Relaxed structures from a DFT study of CH2CH adsorbed on Mo(321)

They can include metastable forms and reference structures, such as a clean host or a free molecule. Learned potentials proposed many of the starting structures, and made any amorphous part.

A slab (C2H3Mo66), relaxed in rev-vdW-DF2 with the first 30 atoms held:
71
Lattice="9.9571 0 0 -1.9914 11.1768 0 0 0 25" pbc="T T F"
Mo 0 0 6
Mo 7.966 1.863 6
Mo 5.974 3.726 6
Mo 3.983 5.588 6
Mo 1.991 7.451 6
Mo 0 9.314 6
Mo 2.987 0.532 6.841
Mo 0.996 2.395 6.841
Mo 8.961 4.258 6.841
Mo 6.97 6.121 6.841
Mo 4.978 7.983 6.841
Mo 2.987 9.846 6.841
Mo 5.974 1.065 7.683
Mo 3.983 2.927 7.683
Mo 1.991 4.79 7.683
Mo 0 6.653 7.683
Mo 7.966 8.516 7.683
Mo 5.974 10.379 7.683
Mo 8.961 1.597 8.525
Mo 6.97 3.46 8.525
Mo 4.978 5.322 8.525
Mo 2.987 7.185 8.525
Mo 0.996 9.048 8.525
Mo -0.996 10.911 8.525
Mo 3.983 0.266 9.366
Mo 1.991 2.129 9.366
Mo 0 3.992 9.366
Mo 7.966 5.854 9.366
Mo 5.974 7.717 9.366
Mo 3.983 9.58 9.366
Mo 6.99 0.78 10.205
Mo 4.999 2.65 10.229
Mo 3.012 4.517 10.209
Mo 1.016 6.378 10.21
Mo -0.975 8.243 10.21
Mo 6.981 10.114 10.224
Mo 0.035 1.299 11.081
Mo 8.004 3.156 11.073
Mo 6.018 5.029 11.07
Mo 4.024 6.888 11.067
Mo 2.028 8.758 11.068
Mo 0.041 10.632 11.075
Mo 3.044 1.84 11.887
Mo 1.044 3.685 11.914
Mo -0.954 5.577 11.899
Mo 7.006 7.415 11.9
Mo 5.01 9.28 11.902
Mo 3.029 11.159 11.903
Mo 8.024 9.776 12.739
Mo 7.987 0.524 12.835
Mo 6.005 2.385 12.763
Mo 4.003 4.248 12.782
Mo 2.022 6.101 12.754
Mo 0.04 7.973 12.762
Mo 8.951 3.034 13.52
Mo 6.942 4.815 13.495
Mo 4.958 6.647 13.494
Mo 2.982 8.536 13.48
Mo 0.965 10.402 13.496
Mo 0.941 1.037 13.565
Mo 3.935 1.573 14.215
Mo 1.991 3.446 14.222
Mo -0.01 5.336 14.227
Mo 7.941 7.16 14.236
Mo 6.01 9.01 14.21
Mo 3.88 10.88 14.246
C 9.07 1.111 14.691
C 8.124 0.049 15.132
H 8.812 2.071 15.289
H 6.677 10.367 15.656
H 7.36 0.444 15.853

A slab (C2H3Mo66), relaxed in rev-vdW-DF2 with the first 30 atoms held:
71
Lattice="9.9571 0 0 -1.9914 11.1768 0 0 0 25" pbc="T T F"
Mo 0 0 6
Mo 7.966 1.863 6
Mo 5.974 3.726 6
Mo 3.983 5.588 6
Mo 1.991 7.451 6
Mo 0 9.314 6
Mo 2.987 0.532 6.841
Mo 0.996 2.395 6.841
Mo 8.961 4.258 6.841
Mo 6.97 6.121 6.841
Mo 4.978 7.983 6.841
Mo 2.987 9.846 6.841
Mo 5.974 1.065 7.683
Mo 3.983 2.927 7.683
Mo 1.991 4.79 7.683
Mo 0 6.653 7.683
Mo 7.966 8.516 7.683
Mo 5.974 10.379 7.683
Mo 8.961 1.597 8.525
Mo 6.97 3.46 8.525
Mo 4.978 5.322 8.525
Mo 2.987 7.185 8.525
Mo 0.996 9.048 8.525
Mo -0.996 10.911 8.525
Mo 3.983 0.266 9.366
Mo 1.991 2.129 9.366
Mo 0 3.992 9.366
Mo 7.966 5.854 9.366
Mo 5.974 7.717 9.366
Mo 3.983 9.58 9.366
Mo 6.989 0.788 10.218
Mo 4.998 2.656 10.216
Mo 3.007 4.515 10.218
Mo 1.017 6.382 10.219
Mo -0.976 8.243 10.22
Mo 6.979 10.109 10.189
Mo 0.035 1.308 11.07
Mo 8.001 3.166 11.068
Mo 6.012 5.029 11.077
Mo 4.021 6.894 11.074
Mo 2.028 8.772 11.079
Mo 0.042 10.617 11.061
Mo 3.022 1.826 11.912
Mo 1.031 3.707 11.906
Mo -0.961 5.55 11.902
Mo 6.996 7.44 11.913
Mo 5.006 9.304 11.893
Mo 3.04 11.169 11.897
Mo 7.98 9.85 12.724
Mo 7.997 0.502 12.778
Mo 5.998 2.392 12.775
Mo 3.996 4.237 12.767
Mo 2.016 6.116 12.783
Mo 0.029 7.943 12.779
Mo 0.953 1.147 13.493
Mo 8.924 2.947 13.494
Mo 6.931 4.781 13.487
Mo 4.984 6.668 13.494
Mo 2.996 8.554 13.478
Mo 0.912 10.384 13.549
Mo 3.954 1.558 14.219
Mo 1.97 3.441 14.224
Mo -0.036 5.287 14.23
Mo 8.003 7.248 14.239
Mo 3.962 10.875 14.236
Mo 5.896 9.052 14.297
C -0.827 9.301 14.577
H 0.138 9.448 15.192
C 7.996 9.038 15.529
H 7.3 9.931 15.644
H 8.269 8.742 16.558

A slab (C2H3Mo66), relaxed in rev-vdW-DF2 with the first 30 atoms held:
71
Lattice="9.9571 0 0 -1.9914 11.1768 0 0 0 25" pbc="T T F"
Mo 0 0 6
Mo 7.966 1.863 6
Mo 5.974 3.726 6
Mo 3.983 5.588 6
Mo 1.991 7.451 6
Mo 0 9.314 6
Mo 2.987 0.532 6.841
Mo 0.996 2.395 6.841
Mo 8.961 4.258 6.841
Mo 6.97 6.121 6.841
Mo 4.978 7.983 6.841
Mo 2.987 9.846 6.841
Mo 5.974 1.065 7.683
Mo 3.983 2.927 7.683
Mo 1.991 4.79 7.683
Mo 0 6.653 7.683
Mo 7.966 8.516 7.683
Mo 5.974 10.379 7.683
Mo 8.961 1.597 8.525
Mo 6.97 3.46 8.525
Mo 4.978 5.322 8.525
Mo 2.987 7.185 8.525
Mo 0.996 9.048 8.525
Mo -0.996 10.911 8.525
Mo 3.983 0.266 9.366
Mo 1.991 2.129 9.366
Mo 0 3.992 9.366
Mo 7.966 5.854 9.366
Mo 5.974 7.717 9.366
Mo 3.983 9.58 9.366
Mo 6.987 0.792 10.216
Mo 4.999 2.648 10.222
Mo 3.009 4.518 10.216
Mo 1.019 6.376 10.217
Mo -0.973 8.247 10.22
Mo 6.985 10.098 10.207
Mo 0.02 10.63 11.041
Mo 0.036 1.302 11.071
Mo 8.003 3.176 11.068
Mo 6.011 5.027 11.069
Mo 4.02 6.901 11.069
Mo 2.031 8.762 11.087
Mo 3.006 1.837 11.903
Mo 1.038 3.702 11.903
Mo -0.96 5.563 11.899
Mo 7.002 7.423 11.91
Mo 5.016 9.309 11.919
Mo 3.013 11.166 11.916
Mo 8.04 0.545 12.748
Mo 5.996 2.369 12.79
Mo 4.011 4.231 12.776
Mo 2.013 6.116 12.77
Mo 0.016 7.968 12.755
Mo 7.994 9.837 12.769
Mo 1.003 1.083 13.482
Mo 8.929 2.964 13.489
Mo 6.935 4.792 13.488
Mo 4.954 6.696 13.482
Mo 2.968 8.52 13.53
Mo 0.932 10.355 13.512
Mo 1.992 3.443 14.241
Mo -0.026 5.288 14.215
Mo 7.95 7.152 14.206
Mo 5.962 9.059 14.226
Mo 3.938 1.666 14.296
Mo 3.95 10.904 14.259
C 2.248 9.813 15.225
H 2.328 8.911 15.869
C 2.443 11.126 15.88
H 3.483 0.584 15.985
H 2.902 11.139 16.884

A slab (C2H3Mo66), relaxed in rev-vdW-DF2 with the first 30 atoms held:
71
Lattice="9.9571 0 0 -1.9914 11.1768 0 0 0 25" pbc="T T F"
Mo 0 0 6
Mo 7.966 1.863 6
Mo 5.974 3.726 6
Mo 3.983 5.588 6
Mo 1.991 7.451 6
Mo 0 9.314 6
Mo 2.987 0.532 6.841
Mo 0.996 2.395 6.841
Mo 8.961 4.258 6.841
Mo 6.97 6.121 6.841
Mo 4.978 7.983 6.841
Mo 2.987 9.846 6.841
Mo 5.974 1.065 7.683
Mo 3.983 2.927 7.683
Mo 1.991 4.79 7.683
Mo 0 6.653 7.683
Mo 7.966 8.516 7.683
Mo 5.974 10.379 7.683
Mo 8.961 1.597 8.525
Mo 6.97 3.46 8.525
Mo 4.978 5.322 8.525
Mo 2.987 7.185 8.525
Mo 0.996 9.048 8.525
Mo -0.996 10.911 8.525
Mo 3.983 0.266 9.366
Mo 1.991 2.129 9.366
Mo 0 3.992 9.366
Mo 7.966 5.854 9.366
Mo 5.974 7.717 9.366
Mo 3.983 9.58 9.366
Mo 6.991 0.784 10.219
Mo 5 2.648 10.216
Mo 3.005 4.509 10.222
Mo 1.015 6.38 10.212
Mo -0.976 8.244 10.215
Mo 6.994 10.104 10.227
Mo 0.028 1.307 11.048
Mo 8.005 3.166 11.075
Mo 6.006 5.036 11.066
Mo 4.016 6.89 11.067
Mo 2.027 8.763 11.06
Mo 0.038 10.63 11.086
Mo 3.028 1.852 11.914
Mo 1.02 3.698 11.911
Mo -0.955 5.568 11.9
Mo 7.006 7.415 11.896
Mo 5.015 9.283 11.908
Mo 3.029 11.162 11.909
Mo 7.99 0.525 12.787
Mo 6.04 2.401 12.764
Mo 4.002 4.225 12.78
Mo 2.015 6.114 12.765
Mo 0.022 7.981 12.769
Mo 8 9.815 12.764
Mo 8.949 2.992 13.486
Mo 6.928 4.827 13.493
Mo 4.934 6.654 13.494
Mo 2.974 8.538 13.482
Mo 1.006 10.371 13.539
Mo 0.952 1.065 13.578
Mo 3.962 1.551 14.242
Mo -0.013 5.335 14.234
Mo 7.924 7.14 14.217
Mo 5.955 8.985 14.212
Mo 3.966 10.901 14.224
H 7.433 11.074 14.154
Mo 1.941 3.504 14.27
C 2.322 0.335 15.271
C 2.069 1.722 15.505
H 0.191 10.804 16.104
H 1.741 2.012 16.519

A slab (C2H3Mo66), relaxed in rev-vdW-DF2 with the first 30 atoms held:
71
Lattice="9.9571 0 0 -1.9914 11.1768 0 0 0 25" pbc="T T F"
Mo 0 0 6
Mo 7.966 1.863 6
Mo 5.974 3.726 6
Mo 3.983 5.588 6
Mo 1.991 7.451 6
Mo 0 9.314 6
Mo 2.987 0.532 6.841
Mo 0.996 2.395 6.841
Mo 8.961 4.258 6.841
Mo 6.97 6.121 6.841
Mo 4.978 7.983 6.841
Mo 2.987 9.846 6.841
Mo 5.974 1.065 7.683
Mo 3.983 2.927 7.683
Mo 1.991 4.79 7.683
Mo 0 6.653 7.683
Mo 7.966 8.516 7.683
Mo 5.974 10.379 7.683
Mo 8.961 1.597 8.525
Mo 6.97 3.46 8.525
Mo 4.978 5.322 8.525
Mo 2.987 7.185 8.525
Mo 0.996 9.048 8.525
Mo -0.996 10.911 8.525
Mo 3.983 0.266 9.366
Mo 1.991 2.129 9.366
Mo 0 3.992 9.366
Mo 7.966 5.854 9.366
Mo 5.974 7.717 9.366
Mo 3.983 9.58 9.366
Mo 6.99 0.788 10.218
Mo 4.997 2.654 10.215
Mo 3.005 4.52 10.215
Mo 1.014 6.379 10.21
Mo -0.98 8.24 10.225
Mo 7.001 10.098 10.213
Mo 0.036 1.302 11.072
Mo 8 3.169 11.066
Mo 6.012 5.032 11.072
Mo 4.021 6.892 11.069
Mo 2.03 8.765 11.067
Mo 0.046 10.617 11.076
Mo 3.024 1.843 11.904
Mo 1.032 3.709 11.901
Mo -0.967 5.553 11.909
Mo 6.989 7.439 11.916
Mo 5.004 9.307 11.894
Mo 3.028 11.168 11.904
Mo 0.049 7.971 12.741
Mo 7.978 0.515 12.764
Mo 5.992 2.398 12.77
Mo 3.997 4.245 12.768
Mo 2.015 6.114 12.775
Mo 7.985 9.858 12.828
Mo 0.966 1.145 13.477
Mo 8.921 2.961 13.494
Mo 6.933 4.794 13.502
Mo 4.986 6.664 13.49
Mo 2.989 8.527 13.471
Mo 0.949 10.391 13.523
Mo 3.947 1.574 14.218
Mo 1.97 3.444 14.232
Mo -0.032 5.256 14.231
Mo 3.945 10.882 14.228
Mo 7.984 7.169 14.266
Mo 5.901 9.078 14.255
C -0.607 9.018 14.758
H -0.272 7.828 14.997
C 7.912 9.295 15.029
H 0.083 9.484 15.511
H 7.735 9.867 15.958
